Relaxed structures: Pnna BiNbO4(100) on Pnma SrCaGe(101)

1 cell of BiNbO4(100) on 1 of SrCaGe(101), with [001] along [010]; the film is strained by +4.4% and −1.1% in the plane and −0.4% along its normal. The learned potential PET-MAD placed the film on the substrate, for up to three pairs of terminations. DFT then relaxed up to 6 Å on each side of the interface, with the rest of the substrate held and the rest of the film rigid, and the same atoms of each slab alone.

The interface (14 Bi, 16 Ca, 16 Ge, 14 Nb, 56 O and 16 Sr atoms), relaxed in r2SCAN+rVV10:
132
Lattice="4.9227 0 0 0 12.1871 0 0 0 57.6" pbc="T T F"
Sr 3.701 10.881 7.153
Ge 1.232 0.916 7.642
Sr 1.228 4.001 7.648
Ca 3.688 7.086 7.971
Ge 1.225 8.584 8.536
Ca 3.694 1.687 8.981
Ca 1.236 11.292 9.901
Ge 3.69 4.643 9.956
Ca 1.23 6.311 10.607
Sr 3.693 8.887 11.18
Sr 1.232 2.481 11.389
Ge 3.694 12.121 11.508
Sr 3.692 5.256 13.311
Ge 1.231 7.857 13.331
Sr 1.231 11.118 13.572
Ca 3.692 1.522 14.041
Ge 1.231 3.21 14.614
Ca 3.692 8.628 14.939
Ca 1.231 6.03 15.828
Ge 3.692 11.447 16.152
Ca 1.231 0.948 16.726
Sr 3.692 3.54 17.195
Ge 3.692 6.8 17.436
Sr 1.231 9.402 17.456
Ge 1.231 2.489 19.381
Sr 3.692 12.074 19.361
Sr 1.231 5.749 19.622
Ca 3.692 8.34 20.091
Ge 1.231 10.028 20.665
Ca 3.692 3.259 20.989
Ca 1.231 0.661 21.878
Ge 3.692 6.078 22.203
Ca 1.231 7.766 22.777
Sr 3.692 10.358 23.246
Ge 3.692 1.431 23.486
Sr 1.231 4.033 23.506
Ge 1.28 9.372 25.433
Sr 3.671 6.763 25.573
Sr 1.232 0.489 25.659
Ca 3.658 3.127 26.132
Ge 1.202 4.66 26.488
Ca 3.762 10.043 26.999
Ge 3.674 0.836 28.197
Ca 1.2 6.759 28.601
Ca 1.246 2.936 28.942
Ge 3.713 8.262 29.354
Sr 1.316 10.539 29.579
O 1.052 5.013 30.214
Sr 3.631 5.231 30.396
Bi 3.655 1.035 30.875
O 2.139 2.85 30.958
O 0.019 11.432 31.294
O 2.425 10.469 31.754
Nb 1.352 4.115 32.108
Bi 3.257 8.483 32.065
O 4.489 4.087 32.53
O 2.343 5.661 32.504
Nb 1.013 11.172 32.859
O 0.16 9.233 33.009
O 1.627 0.743 33.111
O 2.136 3.437 33.814
O 4.37 6.678 33.908
Nb 3.421 5.096 34.306
O 4.573 11.659 34.321
O 2.046 10.39 34.483
Bi 0.781 8.097 34.827
Bi 1.029 1.871 34.899
O 4.616 4.243 35.433
O 2.152 5.709 35.484
Nb 3.375 11.06 35.602
O 2.599 0.752 35.858
O 4.173 9.227 35.854
O 1.72 3.131 36.791
O 0.101 6.82 36.785
Nb 0.913 4.977 37.096
O 2.187 10.427 37.194
O 4.567 11.709 37.19
Bi 3.217 1.929 37.74
Bi 3.528 8.023 37.74
O 4.559 4.338 38.285
O 2.175 5.625 38.292
Nb 0.913 11.069 38.386
O 1.72 0.728 38.695
O 0.102 9.227 38.691
O 2.566 3.132 39.616
O 4.178 6.822 39.615
Nb 3.375 4.974 39.925
O 2.098 10.428 40.023
O 4.638 11.715 40.019
Bi 1.07 1.93 40.568
Bi 0.753 8.021 40.566
O 4.646 4.329 41.115
O 2.104 5.613 41.12
Nb 3.373 11.069 41.213
O 2.563 0.725 41.525
O 4.183 9.225 41.517
O 1.72 3.131 42.449
O 0.101 6.82 42.443
Nb 0.913 4.977 42.754
O 4.567 11.709 42.848
O 2.187 10.427 42.852
Bi 3.217 1.929 43.398
Bi 3.528 8.023 43.398
O 4.559 4.338 43.943
O 2.175 5.625 43.95
Nb 0.913 11.069 44.044
O 0.102 9.227 44.349
O 1.72 0.728 44.353
O 2.543 3.131 45.257
O 4.114 6.858 45.316
Nb 3.348 4.966 45.606
O 2.135 10.42 45.697
O 4.646 11.735 45.661
Bi 0.76 7.932 46.248
Bi 1.045 2.007 46.258
O 4.711 4.301 46.609
Nb 3.358 11.175 46.838
O 2.129 5.561 46.89
O 2.492 0.686 47.275
O 4.39 9.341 47.316
O 1.823 3.108 48.049
O 0.116 6.86 48.177
O 4.623 12.082 48.41
Nb 0.868 4.945 48.49
O 2.369 10.27 48.491
Bi 3.702 8.331 49.109
Bi 3.223 2.065 49.188
O 4.455 3.795 49.265
Nb 0.938 11.117 49.415
O 1.879 5.363 49.829
O 0.065 9.605 50.195
O 1.666 0.141 50.48

The strained slab of Pnna BiNbO4(100) alone (14 Bi, 14 Nb and 56 O atoms), relaxed in r2SCAN+rVV10:
84
Lattice="4.9227 0 0 0 12.1871 0 0 0 33.6" pbc="T T F"
O 1.642 3.761 6.875
O 0.062 6.462 7.179
O 1.886 10.679 7.565
Nb 0.925 4.95 7.959
O 4.481 0.106 8.142
Bi 3.228 1.823 8.19
Bi 3.695 7.724 8.275
O 2.367 5.793 8.881
Nb 0.883 11.124 8.904
O 4.62 3.952 8.958
O 0.114 9.193 9.21
O 1.859 0.75 9.348
O 2.484 3.19 10.091
O 4.407 6.695 10.051
Nb 3.372 4.888 10.53
O 2.122 10.482 10.501
O 4.708 11.755 10.771
Bi 1.054 1.864 11.119
Bi 0.769 8.13 11.123
O 4.66 4.312 11.707
O 2.153 5.629 11.686
Nb 3.352 11.087 11.78
O 2.549 0.738 12.118
O 4.119 9.193 12.053
O 1.723 3.135 13.026
O 0.104 6.824 13.02
Nb 0.916 4.981 13.33
O 2.19 10.431 13.428
O 4.57 11.712 13.425
Bi 3.22 1.932 13.975
Bi 3.531 8.026 13.974
O 4.562 4.341 14.52
O 2.178 5.628 14.527
Nb 0.916 11.072 14.62
O 1.723 0.731 14.93
O 0.105 9.23 14.925
O 4.181 6.825 15.849
O 2.569 3.135 15.85
Nb 3.379 4.977 16.159
O 2.101 10.431 16.257
O 4.641 11.718 16.253
Bi 1.073 1.933 16.803
Bi 0.756 8.025 16.801
O 4.649 4.332 17.35
O 2.108 5.617 17.354
Nb 3.376 11.072 17.447
O 2.567 0.729 17.759
O 4.186 9.228 17.752
O 1.723 3.135 18.684
O 0.104 6.824 18.678
Nb 0.916 4.981 18.988
O 2.19 10.431 19.086
O 4.57 11.712 19.083
Bi 3.22 1.932 19.633
Bi 3.531 8.026 19.632
O 4.562 4.341 20.178
O 2.178 5.628 20.185
Nb 0.916 11.072 20.278
O 1.723 0.731 20.588
O 0.105 9.23 20.584
O 2.546 3.134 21.491
O 4.117 6.861 21.551
Nb 3.351 4.969 21.841
O 2.139 10.423 21.931
O 4.649 11.738 21.895
Bi 1.048 2.01 22.492
Bi 0.763 7.935 22.483
O 4.714 4.304 22.844
O 2.132 5.565 23.125
Nb 3.361 11.179 23.072
O 2.495 0.69 23.51
O 4.393 9.345 23.551
O 1.826 3.111 24.283
O 0.119 6.864 24.412
O 4.626 12.086 24.644
Nb 0.871 4.948 24.725
O 2.372 10.274 24.726
Bi 3.705 8.335 25.343
Bi 3.226 2.069 25.422
O 4.458 3.799 25.5
Nb 0.941 11.121 25.649
O 1.882 5.367 26.063
O 0.068 9.609 26.429
O 1.669 0.144 26.715
